Relaxed surfaces of Pb3As2Te2S4 (R-3m)

Miller indices refer to the conventional cell with roughly a = 4.1 Å, c = 60.7 Å. A slab's termination, or an adsorbate's site, needn't be the most stable one. Unless it was free, the lattice is the bulk crystal's, which may come from another functional.

A (0001) slab (2 As, 3 Pb, 4 S and 2 Te atoms), relaxed in RPBE:
11
Lattice="3.9943 0 0 -1.9972 3.4592 0 0 0 31.2198" pbc="T T F"
Te 0 0 6.786
As 1.997 1.153 8.391
S 0 2.306 10.01
Pb 0 0 11.853
S 1.997 1.153 13.739
Pb 0 2.306 15.61
S 0 0 17.481
Pb 1.997 1.153 19.367
S 0 2.306 21.21
As 0 0 22.829
Te 1.997 1.153 24.434

A (0001) slab with N added as an adsorbate (6 As, 1 N, 9 Pb, 12 S and 6 Te atoms), relaxed in RPBE with the first 24 atoms held:
34
Lattice="0 6.9184 0 -5.9915 3.4592 0 0 0 31.2198" pbc="T T F"
Te 0 0 5.536
Te -1.997 3.459 5.536
Te -3.994 6.918 5.536
As -1.997 1.153 7.141
As -3.994 4.612 7.141
As 0 4.612 7.141
S -3.994 2.306 8.76
S 0 2.306 8.76
S -1.997 5.765 8.76
Pb 0 0 10.603
Pb -1.997 3.459 10.603
Pb -3.994 6.918 10.603
S -1.997 1.153 12.489
S -3.994 4.612 12.489
S 0 4.612 12.489
Pb -3.994 2.306 14.36
Pb 0 2.306 14.36
Pb -1.997 5.765 14.36
S 0 0 16.231
S -1.997 3.459 16.231
S -3.994 6.918 16.231
Pb -1.997 1.153 18.117
Pb -3.994 4.612 18.117
Pb 0 4.612 18.117
S -5.981 5.754 19.956
S -4.005 9.212 19.955
S -1.998 5.75 20.051
As -5.815 4.041 21.73
As -1.997 4.16 21.701
As -4.174 7.5 21.729
Te -1.999 1.268 23.328
Te -3.774 5.18 23.497
Te -0.217 5.179 23.493
N -2.002 6.374 24.265

A (0001) slab (6 As, 9 Pb, 12 S and 6 Te atoms), relaxed in RPBE with the first 24 atoms held:
33
Lattice="0 6.9184 0 -5.9915 3.4592 0 0 0 31.2198" pbc="T T F"
Te 0 0 5.536
Te -1.997 3.459 5.536
Te -3.994 6.918 5.536
As -1.997 1.153 7.141
As -3.994 4.612 7.141
As 0 4.612 7.141
S -3.994 2.306 8.76
S 0 2.306 8.76
S -1.997 5.765 8.76
Pb 0 0 10.603
Pb -1.997 3.459 10.603
Pb -3.994 6.918 10.603
S -1.997 1.153 12.489
S -3.994 4.612 12.489
S 0 4.612 12.489
Pb -3.994 2.306 14.36
Pb 0 2.306 14.36
Pb -1.997 5.765 14.36
S 0 0 16.231
S -1.997 3.459 16.231
S -3.994 6.918 16.231
Pb -1.997 1.153 18.117
Pb -3.994 4.612 18.117
Pb 0 4.612 18.117
S -3.995 2.307 19.982
S -0.003 2.304 19.978
S -1.991 5.761 19.98
As -1.996 3.453 21.584
As -3.994 6.914 21.59
As -0.002 6.91 21.585
Te -3.994 4.608 23.192
Te 0 4.607 23.194
Te -1.999 8.066 23.195

A (0001) slab (2 As, 3 Pb, 4 S and 2 Te atoms), relaxed in RPBE:
11
Lattice="4.052 0 0 -2.026 3.5092 0 0 0 31.4311" pbc="T T F"
Te 0 0 6.999
As 2.026 1.17 8.581
S 0 2.339 10.186
Pb 0 0 12
S 2.026 1.17 13.868
Pb 0 2.339 15.716
S 0 0 17.563
Pb 2.026 1.17 19.431
S 0 2.339 21.246
As 0 0 22.851
Te 2.026 1.17 24.432

A (0001) slab (6 As, 9 Pb, 12 S and 6 Te atoms), relaxed in RPBE with the first 24 atoms held:
33
Lattice="0 7.0183 0 -6.078 3.5092 0 0 0 31.4311" pbc="T T F"
Te 0 0 5.749
Te -2.026 3.509 5.749
Te -4.052 7.018 5.749
As -2.026 1.17 7.331
As -4.052 4.679 7.331
As 0 4.679 7.331
S -4.052 2.339 8.936
S 0 2.339 8.936
S -2.026 5.849 8.936
Pb 0 0 10.75
Pb -2.026 3.509 10.75
Pb -4.052 7.018 10.75
S -2.026 1.17 12.618
S -4.052 4.679 12.618
S 0 4.679 12.618
Pb -4.052 2.339 14.466
Pb 0 2.339 14.466
Pb -2.026 5.849 14.466
S 0 0 16.313
S -2.026 3.509 16.313
S -4.052 7.018 16.313
Pb -2.026 1.17 18.181
Pb -4.052 4.679 18.181
Pb 0 4.679 18.181
S -6.075 5.846 20.02
S -2.023 5.848 20.02
S -4.051 9.356 20.018
As -6.07 3.504 21.609
As -2.018 3.504 21.611
As -4.044 7.013 21.609
Te -2.02 1.166 23.196
Te -4.045 4.675 23.196
Te -6.072 8.183 23.196

A (0 1 -1 11) slab (16 As, 24 Pb, 32 S and 16 Te atoms), relaxed in r2SCAN+rVV10 with the first 22 atoms held:
88
Lattice="8.1041 0 0 2.026 23.8285 0 0 0 26.2343" pbc="T T F"
Te 2.026 20.806 12.97
Te 6.078 20.806 12.97
As 4.052 18.869 13.117
As 8.104 18.869 13.117
Pb 4.052 10.564 13.348
Pb 8.104 10.564 13.348
S 2.026 12.694 13.325
S 6.078 12.694 13.325
Pb 4.052 14.835 13.309
Pb 8.104 14.835 13.309
S 2.026 16.938 13.268
S 6.078 16.938 13.268
S 2.026 4.19 13.428
S 6.078 4.19 13.428
Pb 4.052 6.293 13.388
Pb 8.104 6.293 13.388
S 2.026 8.434 13.372
S 6.078 8.434 13.372
As 4.052 2.26 13.579
As 8.104 2.26 13.579
Te 2.026 0.322 13.726
Te 6.078 0.322 13.726
Pb 4.043 10.313 7.342
Pb 8.094 10.472 7.334
Pb 8.092 14.629 7.292
Pb 4.043 18.725 7.273
Pb 8.092 18.808 7.317
S 1.941 12.468 7.414
S 6.142 12.466 7.414
Pb 4.046 14.665 7.427
S 2.117 16.734 7.381
S 5.962 16.733 7.37
S 6.294 21.04 7.415
S 9.88 21.041 7.391
S 2.229 8.095 7.491
S 5.859 8.098 7.49
As 8.093 22.373 7.502
Te 2.02 3.976 7.583
Te 6.073 3.974 7.582
As 8.098 5.738 7.701
As 4.042 6.502 7.711
S 8.095 6.05 9.919
S 4.045 6.196 9.957
S 8.096 10.332 10.012
S 8.092 14.717 9.996
S 4.042 19.003 9.959
S 4.042 10.396 10.087
S 8.095 18.8 10.056
Te 4.037 22.784 10.07
As 2.034 3.786 10.193
As 6.065 3.783 10.191
Pb 1.996 8.23 10.213
Pb 6.094 8.229 10.21
Pb 2.001 12.529 10.186
Pb 6.088 12.532 10.19
S 4.044 14.556 10.204
As 2.111 20.92 10.198
As 5.96 20.92 10.175
Te 8.091 22.743 10.248
Te 4.049 1.973 10.31
Pb 2.003 16.876 10.261
Pb 6.087 16.872 10.282
Te 8.102 1.993 10.447
Te 4.078 19.028 15.778
S 4.042 2.356 15.901
S 8.099 2.356 15.944
Te 8.108 18.931 15.883
S 8.013 15.026 16.009
As 2.126 17.243 15.976
S 4.048 6.492 16.061
S 8.089 6.501 16.056
Pb 2.034 8.481 16.14
Pb 6.077 8.474 16.135
S 4.013 10.737 16.103
S 8.093 10.689 16.07
Pb 2.038 12.676 16.111
Pb 6.119 12.749 16.131
As 6.41 16.763 16.074
Pb 2.016 4.256 16.17
Pb 6.08 4.256 16.171
S 4.027 14.99 16.248
As 6.069 0.144 16.393
As 2.003 0.156 16.382
Te 2 22.219 16.643
Te 6.068 22.231 16.668
As 3.992 15.431 18.507
Te 2.157 17.32 18.65
Te 6.273 16.708 18.737

A (0 1 -1 11) slab (24 As, 36 Pb, 48 S and 24 Te atoms), relaxed in r2SCAN+rVV10 with the first 22 atoms held:
132
Lattice="8.1041 0 0 2.026 23.8285 0 0 0 32.1415" pbc="T T F"
Te 4.052 18.911 15.924
Te 8.104 18.911 15.924
As 2.026 16.974 16.071
As 6.078 16.974 16.071
S 4.052 15.043 16.222
S 8.104 15.043 16.222
Pb 2.026 4.398 16.341
Pb 6.078 4.398 16.341
S 4.052 6.54 16.325
S 8.104 6.54 16.325
Pb 2.026 8.669 16.302
Pb 6.078 8.669 16.302
S 4.052 10.799 16.279
S 8.104 10.799 16.279
Pb 2.026 12.94 16.262
Pb 6.078 12.94 16.262
S 4.052 2.296 16.382
S 8.104 2.296 16.382
As 2.026 0.365 16.533
As 6.078 0.365 16.533
Te 2.026 22.256 16.68
Te 6.078 22.256 16.68
S 2.108 16.74 7.307
Pb 4.039 18.713 7.268
Pb 8.07 18.832 7.295
S 1.928 12.433 7.398
S 6.135 12.431 7.439
Pb 8.074 14.586 7.353
Pb 4.035 14.651 7.353
S 5.98 16.74 7.365
S 6.352 21.111 7.397
Pb 4.022 10.308 7.483
Pb 8.092 10.5 7.476
S 1.851 21.049 7.504
As 8.142 22.409 7.535
S 2.23 8.035 7.698
S 5.82 8.034 7.69
Te 2.007 3.841 7.982
Te 6.046 3.833 7.978
As 8.076 5.586 8.002
As 4.031 6.521 7.974
S 8.094 18.834 10.011
S 3.969 19.02 9.965
S 4.038 14.626 10.082
S 8.047 14.73 10.08
As 2.189 20.896 10.13
S 8.071 6.042 10.2
S 4.015 10.399 10.235
S 8.088 10.418 10.196
Pb 1.991 16.899 10.18
Te 4.069 22.811 10.181
S 4.032 6.253 10.257
Pb 2.015 12.615 10.281
Pb 6.048 12.612 10.28
Pb 6.077 16.92 10.267
As 6.056 21.011 10.296
Te 8.115 22.796 10.266
Pb 1.973 8.289 10.427
Pb 6.086 8.3 10.423
As 2.018 3.865 10.597
As 6.051 3.852 10.593
Te 4.024 2.046 10.828
Te 8.092 2.058 10.927
Te 2.014 20.808 13.008
Te 6.097 20.912 13.035
S 2.027 12.654 13.241
S 6.067 16.853 13.243
S 2.174 17.048 13.172
As 3.822 18.76 13.212
As 8.029 19.064 13.206
Pb 8.128 10.688 13.342
S 6.171 12.824 13.319
Pb 4.081 14.897 13.332
Pb 4.059 10.676 13.416
Pb 8.084 14.929 13.383
Pb 8.105 6.324 13.532
Pb 4.069 6.357 13.516
S 6.109 4.293 13.644
S 6.087 8.469 13.554
S 2.071 8.565 13.563
S 2.033 4.248 13.655
Te 2.024 0.336 13.87
Te 6.084 0.35 13.863
As 4.024 2.254 13.938
As 8.103 2.265 13.905
Te 6.084 17.143 18.828
Te 2.011 17.222 18.795
As 4.284 15.038 19.033
S 2.005 13.184 19.067
S 5.932 13.37 19.113
As 8.229 15.338 19.107
Pb 8.145 11.178 19.236
Pb 4.032 11.13 19.317
Pb 4.004 6.859 19.492
Pb 8.053 6.862 19.509
Pb 3.985 2.559 19.59
Pb 8.045 2.558 19.58
S 6.044 9.032 19.627
S 1.893 9.145 19.647
S 1.954 4.794 19.705
S 5.989 4.84 19.692
Te 3.997 20.459 19.689
Te 8.039 20.46 19.679
S 5.994 0.549 19.834
S 1.939 0.563 19.831
As 1.99 22.377 19.94
As 6.057 22.383 19.943
Te 8.194 15.44 21.79
Te 4.1 15.242 21.868
As 6.25 13.632 22.027
S 4.012 11.377 22.073
As 2.456 13.044 22.13
S 1.962 22.373 22.232
S 6.017 22.378 22.234
S 3.988 2.762 22.313
S 8.025 2.758 22.311
S 3.974 7.009 22.252
S 8.049 7.053 22.287
Pb 6.067 8.972 22.346
S 8.054 11.32 22.335
As 4 20.085 22.324
As 8.033 20.057 22.312
Pb 1.979 4.785 22.416
Pb 6.023 4.792 22.414
Pb 2.03 9.085 22.39
Pb 1.963 0.562 22.528
Pb 6.028 0.57 22.534
Te 1.97 18.317 22.495
Te 6.006 18.291 22.474
As 8.071 11.787 24.541
Te 6.23 13.716 24.632
Te 2.242 13.108 24.753

A (0001) slab (2 As, 3 Pb, 4 S and 2 Te atoms), relaxed in r2SCAN+rVV10:
11
Lattice="4.052 0 0 -2.026 3.5092 0 0 0 31.2524" pbc="T T F"
Te 0 0 7.217
As 2.026 1.17 8.758
S 0 2.339 10.318
Pb 0 0 12.047
S 2.026 1.17 13.848
Pb 0 2.339 15.626
S 0 0 17.404
Pb 2.026 1.17 19.206
S 0 2.339 20.934
As 0 0 22.495
Te 2.026 1.17 24.035

A (01-18) slab (8 As, 12 Pb, 16 S and 8 Te atoms), relaxed in r2SCAN+rVV10 with the first 16 atoms held:
44
Lattice="4.052 0 0 0 22.1316 0 0 0 27.4431" pbc="T T F"
Pb 0 14.489 11.522
S 2.026 12.369 11.824
Pb 0 10.262 12.132
S 2.026 8.154 12.439
Pb 0 6.034 12.741
S 2.026 3.955 13.061
As 0 2.062 13.469
Te 0 18.878 13.57
Te 2.026 0.162 13.873
As 2.026 16.977 13.974
S 0 15.084 14.382
Pb 2.026 13.005 14.703
S 0 10.886 15.004
Pb 2.026 8.778 15.312
S 0 6.67 15.619
Pb 2.026 4.55 15.921
Te 0 22.07 7.334
As 2.026 20.337 7.723
S 0 18.047 8.124
Pb 2.026 15.983 8.2
S 0 13.902 8.861
Pb 2.026 11.853 9.062
S 0 9.731 9.392
Pb 2.026 7.65 9.673
S 0 5.546 10.059
As 0 18.386 10.394
Te 2.026 20.337 10.377
As 2.026 3.679 10.755
Te 0 1.705 10.86
S 2.026 16.458 10.852
S 0 2.581 16.592
Te 2.026 17.334 16.583
As 0 15.36 16.688
As 2.026 0.654 17.049
Te 0 20.834 17.066
S 2.026 13.493 17.384
Pb 0 11.389 17.77
S 2.026 9.309 18.051
Pb 0 7.187 18.381
S 2.026 5.138 18.582
Pb 0 3.056 19.243
S 2.026 0.993 19.319
As 0 20.834 19.72
Te 2.026 19.101 20.109

A (11-29) slab (24 As, 36 Pb, 48 S and 24 Te atoms), relaxed in r2SCAN+rVV10 with the first 50 atoms held:
132
Lattice="14.0366 0 0 -1.1697 20.9567 0 0 0 26.0536" pbc="T T F"
As 4.679 12.624 11.036
As 11.697 12.624 11.036
As 1.17 5.982 11.14
As 8.188 5.982 11.14
Pb 5.849 19.781 11.088
Pb 12.867 19.781 11.088
S 2.339 14.101 11.483
S 9.358 14.101 11.483
S 4.679 0.528 11.604
S 11.697 0.528 11.604
Te 5.849 7.467 11.59
Te 12.867 7.467 11.59
Pb 0 15.774 11.99
Pb 7.018 15.774 11.99
Pb 2.339 2.245 12.124
Pb 9.358 2.245 12.124
Te 3.509 10.552 12.525
Te 10.527 10.552 12.525
S 4.679 17.49 12.51
S 11.697 17.49 12.51
S 0 3.918 12.631
S 7.018 3.918 12.631
As 1.17 12.036 12.975
As 8.188 12.036 12.975
Pb 2.339 19.194 13.027
Pb 9.358 19.194 13.027
As 4.679 5.395 13.079
As 11.697 5.395 13.079
S 5.849 13.513 13.422
S 12.867 13.513 13.422
Te 2.339 6.879 13.529
Te 9.358 6.879 13.529
S 0 20.898 13.543
S 7.018 20.898 13.543
Pb 3.509 15.186 13.929
Pb 10.527 15.186 13.929
Pb 5.849 1.657 14.063
Pb 12.867 1.657 14.063
S 1.17 16.903 14.449
S 8.188 16.903 14.449
Te 0 9.964 14.464
Te 7.018 9.964 14.464
S 3.509 3.33 14.57
S 10.527 3.33 14.57
As 4.679 11.449 14.914
As 11.697 11.449 14.914
As 1.17 4.807 15.018
As 8.188 4.807 15.018
Pb 5.849 18.606 14.966
Pb 12.867 18.606 14.966
Pb 13.892 0.205 7.341
S 11.762 1.708 7.748
As 0.836 7.115 7.688
As 7.898 7.11 7.685
S 4.684 1.77 7.797
Te 5.784 8.702 7.842
Te 12.805 8.758 7.868
S 2.303 15.15 7.86
S 9.336 15.185 7.872
Pb 2.497 3.249 8.107
Pb 9.332 3.344 8.199
Pb 0.203 16.896 8.198
Pb 7.139 16.993 8.205
S 11.726 18.997 8.543
S 7.069 5.288 8.634
S -0.025 5.339 8.668
Te 3.72 11.805 8.707
Te 10.738 11.82 8.715
S 4.758 18.819 8.653
Pb 2.627 20.46 9.016
As 1.686 13.483 9.244
As 8.701 13.515 9.214
Pb 9.378 20.541 9.167
As 4.621 6.814 9.314
As 11.678 6.801 9.3
S 5.981 15.03 9.518
S 12.964 15.012 9.532
S 1.126 1.267 9.555
S 8.226 1.361 9.638
Te 2.31 8.183 9.798
Te 9.32 8.18 9.804
Pb 3.706 16.591 9.922
Pb 10.71 16.552 9.91
Pb 5.774 2.765 10.104
Pb 12.79 2.844 10.178
S 10.334 4.44 10.449
S 3.259 4.393 10.457
S 1.097 18.099 10.557
S 8.172 18.113 10.566
Te -0.066 11.097 10.799
Te 6.958 11.116 10.783
Te 5.909 6.315 15.271
Te 12.933 6.334 15.255
S 3.525 20.274 15.488
S 10.6 20.289 15.496
S 2.533 12.991 15.604
S 9.608 13.038 15.596
Pb 0.077 14.587 15.875
Pb 7.093 14.666 15.95
Pb 9.161 0.84 16.132
Pb 2.156 0.879 16.144
Te 3.547 9.251 16.249
Te 10.557 9.248 16.256
S 4.641 16.07 16.416
S -0.097 2.419 16.521
S 6.886 2.401 16.536
S 11.741 16.164 16.499
As 8.246 10.617 16.74
As 4.166 3.916 16.839
As 11.181 3.948 16.81
As 1.188 10.63 16.753
Pb 2.319 17.846 16.887
Pb 9.07 17.928 17.038
Te 2.129 5.611 17.339
Te 9.147 5.626 17.347
S 5.798 12.143 17.42
S 12.892 12.092 17.386
S 6.939 19.568 17.401
S -0.029 19.391 17.511
Pb 5.728 0.438 17.849
Pb 12.664 0.535 17.855
Pb 3.535 14.087 17.854
Pb 10.37 14.182 17.947
S 3.531 2.246 18.182
S 10.564 2.281 18.193
Te 0.062 8.673 18.186
Te 7.083 8.729 18.212
S 1.105 15.723 18.306
S 8.183 15.661 18.257
As 4.969 10.321 18.368
As 12.031 10.317 18.366
Pb 13.012 17.227 18.712

A (1 1 -2 12) slab (12 As, 18 Pb, 24 S and 12 Te atoms), relaxed in r2SCAN+rVV10 with the first 24 atoms held:
66
Lattice="7.0183 0 0 2.3394 21.6314 0 0 0 25.2663" pbc="T T F"
Pb 4.679 15.836 10.542
S 2.339 6.071 10.967
Pb 5.849 11.764 11.082
S 2.339 17.457 11.197
Pb 7.018 7.692 11.622
Te 3.509 2.443 11.686
S 3.509 13.414 11.749
As 7.018 18.888 11.776
As 1.17 3.881 12.267
S 4.679 9.354 12.294
Pb 8.188 15.077 12.421
Te 4.679 20.326 12.357
S 5.849 5.312 12.845
Pb 2.339 11.005 12.961
S 5.849 16.698 13.076
Pb 3.509 6.933 13.5
Te 7.018 1.684 13.564
S 7.018 12.655 13.628
As 3.509 18.129 13.654
As 4.679 3.122 14.146
S 1.17 8.595 14.172
Te 8.188 19.567 14.235
Pb 4.679 14.318 14.299
S 2.339 4.553 14.724
S 2.364 7.402 7.478
S 2.481 19.064 7.549
Pb 5.879 13.487 7.585
Pb 7.261 9.117 7.917
Te 3.765 3.96 8.015
S 3.734 14.905 8.021
As 6.731 20.39 8.425
S 4.78 11.199 8.493
Pb 8.413 16.883 8.609
Te 2.252 0.298 8.714
As 1.751 5.587 8.697
S 5.991 7.15 9.086
Pb 2.467 12.678 9.205
S 6.037 18.405 9.198
As 3.294 19.743 9.498
Pb 3.727 8.595 9.644
Te 7.046 3.009 9.943
S 7.037 14.226 10.013
As 4.85 4.415 10.373
S 1.155 10.157 10.357
Te 8.165 21.119 10.636
Pb 5.763 10.144 14.927
S 2.322 15.951 15.233
Te 3.536 0.868 15.366
Pb 6.977 6.23 15.446
S 3.515 11.817 15.441
As 6.928 17.514 15.518
As 1.152 2.242 15.927
S 4.508 7.628 16.088
Te 4.595 18.836 16.091
Pb 7.963 13.271 16.252
S 5.899 3.619 16.679
Pb 2.134 9.174 16.797
S 5.692 14.752 16.843
Pb 3.255 5.45 17.229
As 3.101 16.751 17.166
Te 0.059 0.202 17.269
S 6.809 11.063 17.424
As 4.983 1.796 17.544
S 1.127 6.94 17.841
Pb 4.623 12.538 17.847
Te 7.997 18.104 17.914

A (11-29) slab (12 As, 18 Pb, 24 S and 12 Te atoms), relaxed in r2SCAN+rVV10 with the first 24 atoms held:
66
Lattice="7.0183 0 0 -1.1697 20.9567 0 0 0 25.9197" pbc="T T F"
Pb 0 12.248 10.954
Pb 1.17 19.676 11.088
Te 3.509 7.026 11.488
S 4.679 13.965 11.474
S 0 0.392 11.595
As 1.17 8.511 11.938
As 4.679 1.869 12.043
Pb 2.339 15.668 11.99
S 5.849 9.988 12.386
Te 2.339 3.354 12.492
S 0 17.372 12.507
Pb 3.509 11.661 12.893
Pb 4.679 19.088 13.027
Te 0 6.439 13.427
S 1.17 13.377 13.413
S 2.339 20.761 13.534
As 4.679 7.923 13.877
Pb 5.849 15.081 13.929
As 1.17 1.282 13.981
S 2.339 9.4 14.325
Te 5.849 2.766 14.431
S 3.509 16.784 14.446
Pb 0 11.073 14.832
Pb 1.17 18.501 14.966
Pb 2.06 0.09 7.129
Te 3.739 8.163 7.646
S 4.711 15.331 7.629
S -0.006 1.589 7.821
Pb 2.543 16.764 8.152
As 1.612 9.555 8.335
As 4.207 3.147 8.378
S 0.029 18.925 8.517
S 5.853 11.174 8.615
Te 2.081 4.684 8.685
Pb 3.72 13.126 8.88
Pb 4.783 20.358 9.226
S 3.417 1.222 9.26
S 1.295 14.759 9.47
Te 0.09 7.651 9.569
As 4.965 9.383 9.707
As 0.919 2.578 9.849
Pb 5.954 16.277 9.867
S 2.351 10.596 10.18
Te 5.671 3.972 10.516
S 3.519 17.919 10.601
S 4.669 12.83 15.319
Te 3.687 5.82 15.404
S 5.837 20.152 15.739
As 1.42 7.215 16.071
Pb 2.234 14.472 16.053
As 4.393 0.409 16.212
Te 2.249 2.141 16.35
S -0.126 15.99 16.45
S 5.941 8.571 16.66
Pb 3.405 10.391 16.694
Pb 4.468 17.623 17.04
Te 0.258 5.108 17.235
S 2.335 19.574 17.305
S 1.141 11.824 17.403
As 5.151 6.646 17.542
As 0.727 0.237 17.584
Pb 5.645 13.985 17.767
S 2.345 8.203 18.099
Te 5.619 1.629 18.274
S 3.477 15.418 18.291
Pb 0.279 9.702 18.791
